Relaxed structures from a DFT study of atomic O adsorbed on Ru(0001) precovered with 1.9 acac per nm²

They can include metastable forms and reference structures, such as a clean host or a free molecule. Learned potentials proposed many of the starting structures, and made any amorphous part.

A slab (C15H21O7Ru100), relaxed in rev-vdW-DF2 with the first 50 atoms held:
143
Lattice="13.5531 0 0 -6.7765 11.7373 0 0 0 25" pbc="T T F"
Ru 0 1.565 6
Ru 2.711 1.565 6
Ru 5.421 1.565 6
Ru 8.132 1.565 6
Ru 10.842 1.565 6
Ru -1.355 3.912 6
Ru 1.355 3.912 6
Ru 4.066 3.912 6
Ru 6.777 3.912 6
Ru 9.487 3.912 6
Ru -2.711 6.26 6
Ru 0 6.26 6
Ru 2.711 6.26 6
Ru 5.421 6.26 6
Ru 8.132 6.26 6
Ru -4.066 8.607 6
Ru -1.355 8.607 6
Ru 1.355 8.607 6
Ru 4.066 8.607 6
Ru 6.776 8.607 6
Ru -5.421 10.955 6
Ru -2.711 10.955 6
Ru 0 10.955 6
Ru 2.711 10.955 6
Ru 5.421 10.955 6
Ru 1.355 0.782 8.138
Ru 4.066 0.782 8.138
Ru 6.777 0.782 8.138
Ru 9.487 0.782 8.138
Ru 12.198 0.782 8.138
Ru 0 3.13 8.138
Ru 2.711 3.13 8.138
Ru 5.421 3.13 8.138
Ru 8.132 3.13 8.138
Ru 10.843 3.13 8.138
Ru -1.355 5.477 8.138
Ru 1.355 5.477 8.138
Ru 4.066 5.477 8.138
Ru 6.777 5.477 8.138
Ru 9.487 5.477 8.138
Ru -2.711 7.825 8.138
Ru 0 7.825 8.138
Ru 2.711 7.825 8.138
Ru 5.421 7.825 8.138
Ru 8.132 7.825 8.138
Ru -4.066 10.172 8.138
Ru -1.355 10.172 8.138
Ru 1.355 10.172 8.138
Ru 4.066 10.172 8.138
Ru 6.777 10.172 8.138
Ru 4.045 3.917 10.246
Ru -2.72 10.954 10.235
Ru 5.42 1.545 10.257
Ru -0.015 1.567 10.282
Ru 2.724 1.566 10.29
Ru 8.132 1.573 10.271
Ru 10.845 1.57 10.279
Ru -1.351 3.923 10.281
Ru 1.342 3.9 10.271
Ru 6.787 3.917 10.254
Ru 9.481 3.913 10.285
Ru 0.002 6.249 10.258
Ru -2.699 6.251 10.278
Ru 2.718 6.26 10.291
Ru 5.428 6.262 10.28
Ru 8.147 6.266 10.271
Ru -4.082 8.614 10.28
Ru -1.38 8.61 10.254
Ru 1.367 8.616 10.253
Ru 4.058 8.606 10.3
Ru 6.776 8.611 10.287
Ru -0.008 10.938 10.287
Ru -5.422 10.953 10.294
Ru 2.711 10.96 10.28
Ru 5.417 10.958 10.278
Ru 6.807 0.786 12.346
Ru 9.495 0.799 12.319
Ru 2.708 3.124 12.317
Ru 5.392 3.1 12.3
Ru 0.008 3.157 12.323
Ru 10.844 3.154 12.317
Ru 6.766 5.493 12.345
Ru 9.465 5.466 12.324
Ru 8.158 7.832 12.323
Ru 0.004 7.866 12.3
Ru 1.321 10.163 12.316
Ru 1.358 0.841 12.356
Ru 12.185 0.816 12.36
Ru 4.066 0.864 12.381
Ru 8.128 3.129 12.429
Ru 4.142 5.435 12.365
Ru 1.419 5.474 12.361
Ru -2.723 7.78 12.363
Ru 2.654 7.772 12.371
Ru 5.434 7.81 12.377
Ru -4.113 10.122 12.375
Ru -1.29 10.129 12.38
Ru 4.018 10.178 12.36
Ru 6.798 10.168 12.389
Ru -1.339 5.478 12.459
O -2.712 10.959 13.528
O 5.63 5.036 14.09
O 1.674 6.719 14.079
H 5.668 7.283 14.215
H 1.589 1.293 14.305
C 5.81 3.652 14.322
C 0.384 7.261 14.312
O 12.394 0.731 14.425
O 6.948 0.946 14.369
O -2.564 7.569 14.386
O 4.083 10.126 14.423
C 7.261 3.329 14.497
C -0.608 6.162 14.498
C 5.231 9.508 14.51
C 7.746 1.99 14.577
C -2.01 6.378 14.612
C 6.498 10.214 14.574
C 6.627 11.65 14.561
H 9.599 0.84 14.719
C 5.204 8.06 14.927
C 1.15 0.515 15.019
H 7.857 4.093 15.012
H -0.218 5.256 14.983
H 9.678 5.343 14.951
H 7.334 9.66 15.011
H 3.823 3.418 15.138
H 1.164 9.122 15.098
C 9.054 1.653 15.249
H 4.182 7.739 15.157
H -4.847 11.513 15.243
H 9.721 2.519 15.342
H 4.924 2.034 15.442
C 4.859 3.129 15.379
C -2.869 5.424 15.404
C 0.409 8.36 15.354
H -0.575 8.844 15.426
H -2.42 4.424 15.473
H 5.867 7.893 15.793
H 0.946 1.15 15.898
H 8.833 1.244 16.252
H 0.671 7.932 16.341
H 5.121 3.562 16.364
H -3.002 5.838 16.419

A slab (C15H21O7Ru100), relaxed in rev-vdW-DF2 with the first 50 atoms held:
143
Lattice="13.5531 0 0 -6.7765 11.7373 0 0 0 25" pbc="T T F"
Ru 0 1.565 6
Ru 2.711 1.565 6
Ru 5.421 1.565 6
Ru 8.132 1.565 6
Ru 10.842 1.565 6
Ru -1.355 3.912 6
Ru 1.355 3.912 6
Ru 4.066 3.912 6
Ru 6.777 3.912 6
Ru 9.487 3.912 6
Ru -2.711 6.26 6
Ru 0 6.26 6
Ru 2.711 6.26 6
Ru 5.421 6.26 6
Ru 8.132 6.26 6
Ru -4.066 8.607 6
Ru -1.355 8.607 6
Ru 1.355 8.607 6
Ru 4.066 8.607 6
Ru 6.776 8.607 6
Ru -5.421 10.955 6
Ru -2.711 10.955 6
Ru 0 10.955 6
Ru 2.711 10.955 6
Ru 5.421 10.955 6
Ru 1.355 0.782 8.138
Ru 4.066 0.782 8.138
Ru 6.777 0.782 8.138
Ru 9.487 0.782 8.138
Ru 12.198 0.782 8.138
Ru 0 3.13 8.138
Ru 2.711 3.13 8.138
Ru 5.421 3.13 8.138
Ru 8.132 3.13 8.138
Ru 10.843 3.13 8.138
Ru -1.355 5.477 8.138
Ru 1.355 5.477 8.138
Ru 4.066 5.477 8.138
Ru 6.777 5.477 8.138
Ru 9.487 5.477 8.138
Ru -2.711 7.825 8.138
Ru 0 7.825 8.138
Ru 2.711 7.825 8.138
Ru 5.421 7.825 8.138
Ru 8.132 7.825 8.138
Ru -4.066 10.172 8.138
Ru -1.355 10.172 8.138
Ru 1.355 10.172 8.138
Ru 4.066 10.172 8.138
Ru 6.777 10.172 8.138
Ru 2.709 1.567 10.24
Ru 1.346 8.595 10.242
Ru -0.011 10.96 10.247
Ru -0.001 1.558 10.304
Ru 5.401 1.559 10.286
Ru 8.13 1.567 10.261
Ru 10.84 1.567 10.301
Ru -1.373 3.917 10.273
Ru 1.353 3.904 10.294
Ru 4.059 3.917 10.285
Ru 6.78 3.922 10.278
Ru 9.484 3.908 10.267
Ru -2.707 6.261 10.279
Ru -0.01 6.253 10.29
Ru 2.714 6.256 10.28
Ru 5.42 6.256 10.28
Ru 8.124 6.263 10.274
Ru -4.065 8.604 10.269
Ru -1.352 8.615 10.267
Ru 4.065 8.608 10.281
Ru 6.773 8.611 10.272
Ru -5.428 10.96 10.281
Ru -2.7 10.964 10.289
Ru 2.727 10.961 10.251
Ru 5.426 10.953 10.271
Ru 6.811 0.797 12.329
Ru 8.148 3.151 12.306
Ru 4.046 5.46 12.35
Ru 9.473 5.494 12.314
Ru -2.754 7.837 12.316
Ru 8.181 7.848 12.318
Ru -0.004 7.855 12.349
Ru 2.713 7.867 12.309
Ru -4.075 10.123 12.318
Ru 1.395 10.169 12.298
Ru 4.063 10.156 12.312
Ru 6.82 10.191 12.326
Ru 1.329 0.725 12.397
Ru 12.209 0.72 12.381
Ru 4.089 0.752 12.373
Ru 9.403 0.774 12.367
Ru -0.026 3.128 12.36
Ru 2.712 3.134 12.361
Ru 5.459 3.119 12.368
Ru 10.8 3.136 12.368
Ru -1.388 5.495 12.361
Ru 1.38 5.476 12.365
Ru 6.809 5.489 12.395
Ru 5.414 7.846 12.369
Ru -1.347 10.186 12.445
O 2.701 1.554 13.617
O 7.973 0.461 14.083
H 5.2 2.469 14.134
H 1.61 6.101 14.147
H 11.797 0.256 14.255
C 1.038 10.805 14.309
O 10.953 2.998 14.428
O 4.179 5.269 14.409
O -1.244 5.4 14.407
O -0.049 8.1 14.37
C -1.416 2.463 14.545
C -0.19 3.231 14.541
C -0.157 4.679 14.493
C 5.378 4.745 14.481
O 5.553 7.748 14.459
C -0.408 10.47 14.486
C 6.574 5.56 14.602
C -0.871 9.127 14.587
C 6.559 6.994 14.747
H 0.697 2.734 14.943
C 5.476 3.302 14.899
C 1.114 5.365 14.901
H -2.62 7.898 14.926
C 12.192 1.036 15.007
H 7.443 5.062 15.038
H 7.977 8.6 15.034
H -1.021 11.235 14.983
H 3.031 10.545 15.113
H 1.899 4.681 15.238
H -0.364 0.712 15.326
H 6.466 3.027 15.285
C -2.119 8.782 15.362
H -2.827 9.62 15.405
C 1.99 10.294 15.371
C 7.696 7.641 15.501
H 1.91 9.202 15.463
H 4.686 3.105 15.643
H 8.577 6.992 15.58
H 0.868 6.123 15.662
H 11.45 0.905 15.813
H 1.748 10.755 16.348
H -1.818 8.501 16.389
H 7.322 7.868 16.515

A slab (C15H21O7Ru100), relaxed in rev-vdW-DF2 with the first 50 atoms held:
143
Lattice="13.5531 0 0 -6.7765 11.7373 0 0 0 25" pbc="T T F"
Ru 0 1.565 6
Ru 2.711 1.565 6
Ru 5.421 1.565 6
Ru 8.132 1.565 6
Ru 10.842 1.565 6
Ru -1.355 3.912 6
Ru 1.355 3.912 6
Ru 4.066 3.912 6
Ru 6.777 3.912 6
Ru 9.487 3.912 6
Ru -2.711 6.26 6
Ru 0 6.26 6
Ru 2.711 6.26 6
Ru 5.421 6.26 6
Ru 8.132 6.26 6
Ru -4.066 8.607 6
Ru -1.355 8.607 6
Ru 1.355 8.607 6
Ru 4.066 8.607 6
Ru 6.776 8.607 6
Ru -5.421 10.955 6
Ru -2.711 10.955 6
Ru 0 10.955 6
Ru 2.711 10.955 6
Ru 5.421 10.955 6
Ru 1.355 0.782 8.138
Ru 4.066 0.782 8.138
Ru 6.777 0.782 8.138
Ru 9.487 0.782 8.138
Ru 12.198 0.782 8.138
Ru 0 3.13 8.138
Ru 2.711 3.13 8.138
Ru 5.421 3.13 8.138
Ru 8.132 3.13 8.138
Ru 10.843 3.13 8.138
Ru -1.355 5.477 8.138
Ru 1.355 5.477 8.138
Ru 4.066 5.477 8.138
Ru 6.777 5.477 8.138
Ru 9.487 5.477 8.138
Ru -2.711 7.825 8.138
Ru 0 7.825 8.138
Ru 2.711 7.825 8.138
Ru 5.421 7.825 8.138
Ru 8.132 7.825 8.138
Ru -4.066 10.172 8.138
Ru -1.355 10.172 8.138
Ru 1.355 10.172 8.138
Ru 4.066 10.172 8.138
Ru 6.777 10.172 8.138
Ru -2.718 10.953 10.231
Ru -0.012 1.569 10.278
Ru 2.721 1.567 10.281
Ru 5.409 1.563 10.259
Ru 8.135 1.581 10.269
Ru 10.845 1.558 10.28
Ru -1.339 3.927 10.274
Ru 1.353 3.899 10.267
Ru 4.067 3.918 10.258
Ru 6.779 3.909 10.263
Ru 9.488 3.918 10.277
Ru -2.696 6.264 10.267
Ru 0.005 6.26 10.257
Ru 2.704 6.27 10.277
Ru 5.433 6.266 10.277
Ru 8.127 6.265 10.285
Ru -4.073 8.621 10.28
Ru -1.367 8.618 10.26
Ru 1.366 8.618 10.253
Ru 4.067 8.607 10.302
Ru 6.772 8.611 10.28
Ru -5.423 10.95 10.302
Ru -0.002 10.951 10.287
Ru 2.72 10.958 10.287
Ru 5.423 10.955 10.284
Ru 9.461 0.843 12.339
Ru 2.737 3.128 12.318
Ru 0.021 3.161 12.316
Ru 10.889 3.163 12.3
Ru 1.42 5.48 12.349
Ru 4.088 5.479 12.303
Ru 9.508 5.493 12.307
Ru 5.453 7.754 12.337
Ru 8.137 7.846 12.326
Ru 0.011 7.874 12.323
Ru 1.319 10.168 12.318
Ru 1.354 0.839 12.361
Ru 4.056 0.843 12.373
Ru 6.798 0.79 12.38
Ru 12.194 0.816 12.354
Ru 5.363 3.115 12.392
Ru -1.335 5.483 12.436
Ru 6.799 5.467 12.38
Ru -2.707 7.794 12.363
Ru 2.683 7.771 12.38
Ru -4.104 10.12 12.378
Ru 6.779 10.149 12.412
Ru -1.285 10.155 12.389
Ru 4.037 10.177 12.367
Ru 8.219 3.169 12.456
O -2.722 10.958 13.561
O 8.741 1.878 14.081
O 7.273 4.233 14.075
O 1.64 6.647 14.092
H 1.627 1.345 14.236
C 0.352 7.178 14.33
O 12.397 0.776 14.409
C 7.541 1.234 14.383
C 6.144 3.462 14.361
O -2.58 7.53 14.381
C 6.324 2.015 14.463
C -0.653 6.084 14.488
O 4.093 10.151 14.457
C 6.64 11.699 14.515
C -2.056 6.318 14.58
C 6.497 10.261 14.614
C 5.223 9.591 14.73
H 9.592 5.293 14.836
C 1.171 0.564 14.949
H 5.501 1.5 14.968
H 4.954 5.131 15.036
H -0.28 5.169 14.969
H 1.771 11.184 15.048
H 4.34 7.658 15.114
H 7.344 9.729 15.056
H 1.17 8.966 15.211
H -4.833 11.561 15.185
C -2.958 5.348 15.305
C 7.726 0.105 15.369
C 5.225 4.117 15.369
H 11.018 4.336 15.355
H 6.12 7.718 15.407
C 0.376 8.234 15.412
H 4.3 3.537 15.492
C 5.176 8.277 15.471
H -0.594 8.749 15.469
H 0.029 11.252 15.468
H 0.972 1.22 15.816
H 5.736 4.194 16.347
H -3.119 5.728 16.331
H 7.994 0.521 16.357
H 0.584 7.757 16.39
H 4.983 8.515 16.534
